Relaxed structures: Pmmn RuB2(110) on P-3m1 CaZn2As2(10-11)

3 cells of RuB2(110) on 2 of CaZn2As2(10-11), with [001] along [1-210]; the film is strained by +2.4% and −4.3% in the plane and +1.0% along its normal. The learned potential PET-MAD placed the film on the substrate, for up to three pairs of terminations. DFT then relaxed up to 6 Å on each side of the interface, with the rest of the substrate held and the rest of the film rigid, and the same atoms of each slab alone.

The interface (28 As, 60 B, 14 Ca, 30 Ru and 28 Zn atoms), relaxed in r2SCAN+rVV10:
160
Lattice="4.1336 0 0 0 15.6584 0 0 0 46.08" pbc="T T F"
Zn 4.13 2.436 6.809
Zn 2.063 10.265 6.809
As 2.062 3.704 6.928
As 4.129 11.533 6.928
Ca 4.125 5.819 7.25
Ca 2.058 13.649 7.25
As 4.125 0.099 7.374
As 2.058 7.928 7.374
Zn 2.06 1.232 8.278
Zn 4.127 9.061 8.278
Zn 2.067 4.061 9.43
Zn 0 11.891 9.43
As 4.131 5.314 10.159
As 2.064 13.143 10.159
Ca 2.063 7.471 10.398
Ca 4.13 15.301 10.398
As 2.064 1.788 10.681
As 4.131 9.617 10.681
Zn 0 3.026 11.345
Zn 2.067 10.855 11.345
Zn 0 5.731 12.638
Zn 2.067 13.56 12.638
As 2.067 6.963 13.346
As 0 14.792 13.346
Ca 2.067 1.282 13.583
Ca 0 9.111 13.583
As 0 3.43 13.821
As 2.067 11.259 13.821
Zn 2.067 4.662 14.529
Zn 0 12.492 14.529
Zn 2.067 7.367 15.822
Zn 0 15.197 15.822
As 2.067 0.77 16.53
As 0 8.6 16.53
Ca 0 2.919 16.767
Ca 2.067 10.748 16.767
As 2.067 5.067 17.004
As 0 12.896 17.004
Zn 0 6.299 17.713
Zn 2.067 14.129 17.713
Zn 2.067 1.175 19.005
Zn 0 9.004 19.005
As 0 2.407 19.713
As 2.067 10.236 19.713
Ca 2.067 4.556 19.951
Ca 0 12.385 19.951
As 0 6.704 20.188
As 2.067 14.533 20.188
Zn 0 0.107 20.896
Zn 2.067 7.936 20.896
Zn 0 2.812 22.189
Zn 2.067 10.641 22.189
As 2.095 4.026 22.954
As 4.104 11.855 22.954
Ca 0.056 6.191 23.154
Ca 2.009 14.02 23.154
As 4.087 0.494 23.322
As 2.111 8.323 23.322
Zn 2.016 1.692 23.999
Zn 0.049 9.522 23.998
Zn 2.19 4.659 25.392
Zn 4.005 12.488 25.392
Ca 4.043 0.084 26.244
As 0.157 5.871 26.196
Ca 2.153 7.913 26.244
As 1.905 13.7 26.196
As 2.095 2.205 26.503
As 4.1 10.034 26.503
Zn 0.031 3.485 26.86
Zn 2.03 11.315 26.861
B 0.419 5.833 28.445
B 1.638 13.662 28.445
B 1.496 3.241 28.725
B 0.559 11.07 28.723
B 0.411 0.593 28.863
B 1.644 8.423 28.863
Ru 2.418 1.38 29.111
Ru 3.77 9.209 29.112
Ru 2.458 6.626 29.178
Ru 3.731 14.454 29.177
Ru 3.658 4.018 29.267
Ru 2.531 11.847 29.268
B 1.541 4.77 29.468
B 0.425 7.276 29.497
B 0.515 12.598 29.466
B 1.631 15.105 29.497
B 0.413 2.135 29.583
B 1.642 9.964 29.583
B 1.587 1.79 31.082
B 0.478 4.412 31.091
B 1.587 6.994 31.058
B 0.467 9.62 31.082
B 1.576 12.24 31.091
B 0.467 14.823 31.057
Ru 3.727 2.502 31.629
Ru 2.47 5.127 31.613
Ru 3.721 7.746 31.576
Ru 2.461 10.331 31.629
Ru 3.718 12.956 31.613
Ru 2.467 15.575 31.575
B 0.471 0.635 32.071
B 1.591 3.254 32.069
B 0.471 5.87 32.078
B 1.583 8.464 32.071
B 0.463 11.083 32.07
B 1.583 13.7 32.077
B 1.589 0.324 33.545
B 0.465 2.935 33.544
B 1.589 5.544 33.545
B 0.465 8.155 33.544
B 1.589 10.763 33.545
B 0.465 13.374 33.544
Ru 3.728 1.064 34.041
Ru 2.461 3.675 34.04
Ru 3.728 6.284 34.041
Ru 2.461 8.894 34.04
Ru 3.728 11.503 34.041
Ru 2.461 14.114 34.04
B 1.589 1.805 34.534
B 0.464 4.412 34.536
B 1.589 7.024 34.534
B 0.464 9.632 34.536
B 1.589 12.244 34.534
B 0.464 14.851 34.536
B 0.471 1.496 35.998
B 1.586 4.106 35.997
B 0.471 6.716 35.998
B 1.586 9.325 35.997
B 0.471 11.935 35.998
B 1.586 14.544 35.997
Ru 2.464 2.235 36.455
Ru 3.727 4.845 36.457
Ru 2.464 7.455 36.455
Ru 3.727 10.065 36.457
Ru 2.464 12.674 36.455
Ru 3.727 15.284 36.457
B 1.593 0.355 36.993
B 0.465 2.965 36.996
B 1.593 5.574 36.993
B 0.465 8.184 36.996
B 1.593 10.794 36.993
B 0.465 13.404 36.996
B 1.615 2.606 38.582
B 0.451 5.215 38.577
B 1.615 7.825 38.582
B 0.451 10.435 38.577
B 1.615 13.045 38.582
B 0.451 15.654 38.577
Ru 2.477 0.721 38.893
Ru 3.72 3.331 38.899
Ru 2.477 5.94 38.893
Ru 3.72 8.55 38.899
Ru 2.477 11.16 38.893
Ru 3.72 13.769 38.899
B 0.44 1.538 39.315
B 1.619 4.149 39.319
B 0.44 6.757 39.315
B 1.619 9.368 39.319
B 0.44 11.977 39.315
B 1.619 14.588 39.319

The strained slab of Pmmn RuB2(110) alone (60 B and 30 Ru atoms), relaxed in r2SCAN+rVV10:
90
Lattice="4.1336 0 0 0 15.6584 0 0 0 24" pbc="T T F"
B 0.44 0.623 6.689
B 1.605 3.233 6.689
B 0.44 5.843 6.689
B 1.605 8.452 6.689
B 0.439 11.062 6.689
B 1.605 13.671 6.689
Ru 2.471 1.426 7.149
Ru 3.707 4.036 7.149
Ru 2.471 6.646 7.149
Ru 3.707 9.255 7.149
Ru 2.471 11.865 7.149
Ru 3.707 14.475 7.149
B 0.443 2.156 7.461
B 1.601 4.766 7.461
B 0.443 7.375 7.461
B 1.601 9.985 7.461
B 0.443 12.595 7.461
B 1.601 15.205 7.461
B 1.589 1.804 9.031
B 0.455 4.414 9.031
B 1.589 7.023 9.031
B 0.455 9.633 9.031
B 1.589 12.243 9.031
B 0.455 14.853 9.031
Ru 3.717 2.524 9.565
Ru 2.46 5.134 9.565
Ru 3.717 7.743 9.565
Ru 2.46 10.353 9.565
Ru 3.717 12.963 9.565
Ru 2.46 15.572 9.565
B 0.47 0.656 10.035
B 1.573 3.266 10.035
B 0.47 5.875 10.035
B 1.573 8.485 10.035
B 0.47 11.095 10.035
B 1.573 13.705 10.035
B 1.583 0.338 11.506
B 0.459 2.948 11.505
B 1.583 5.557 11.506
B 0.459 8.168 11.505
B 1.583 10.776 11.506
B 0.459 13.387 11.505
Ru 3.722 1.078 12.001
Ru 2.455 3.688 12
Ru 3.722 6.297 12.001
Ru 2.455 8.908 12
Ru 3.722 11.517 12.001
Ru 2.455 14.127 12
B 1.584 1.818 12.494
B 0.459 4.426 12.496
B 1.584 7.037 12.494
B 0.459 9.645 12.496
B 1.584 12.257 12.494
B 0.459 14.864 12.496
B 0.465 1.509 13.958
B 1.58 4.119 13.958
B 0.465 6.729 13.958
B 1.58 9.338 13.958
B 0.465 11.948 13.958
B 1.58 14.557 13.958
Ru 2.458 2.248 14.415
Ru 3.722 4.858 14.418
Ru 2.458 7.468 14.415
Ru 3.722 10.078 14.418
Ru 2.458 12.687 14.415
Ru 3.722 15.297 14.418
B 1.587 0.368 14.953
B 0.46 2.978 14.957
B 1.587 5.587 14.953
B 0.46 8.197 14.957
B 1.587 10.807 14.953
B 0.46 13.417 14.957
B 0.445 0.009 16.538
B 1.609 2.619 16.542
B 0.445 5.229 16.538
B 1.609 7.838 16.542
B 0.445 10.448 16.538
B 1.609 13.058 16.542
Ru 2.471 0.734 16.853
Ru 3.715 3.344 16.86
Ru 2.471 5.953 16.853
Ru 3.715 8.563 16.86
Ru 2.471 11.173 16.853
Ru 3.715 13.783 16.86
B 0.435 1.551 17.276
B 1.613 4.162 17.28
B 0.435 6.77 17.276
B 1.613 9.382 17.28
B 0.435 11.99 17.276
B 1.613 14.601 17.28
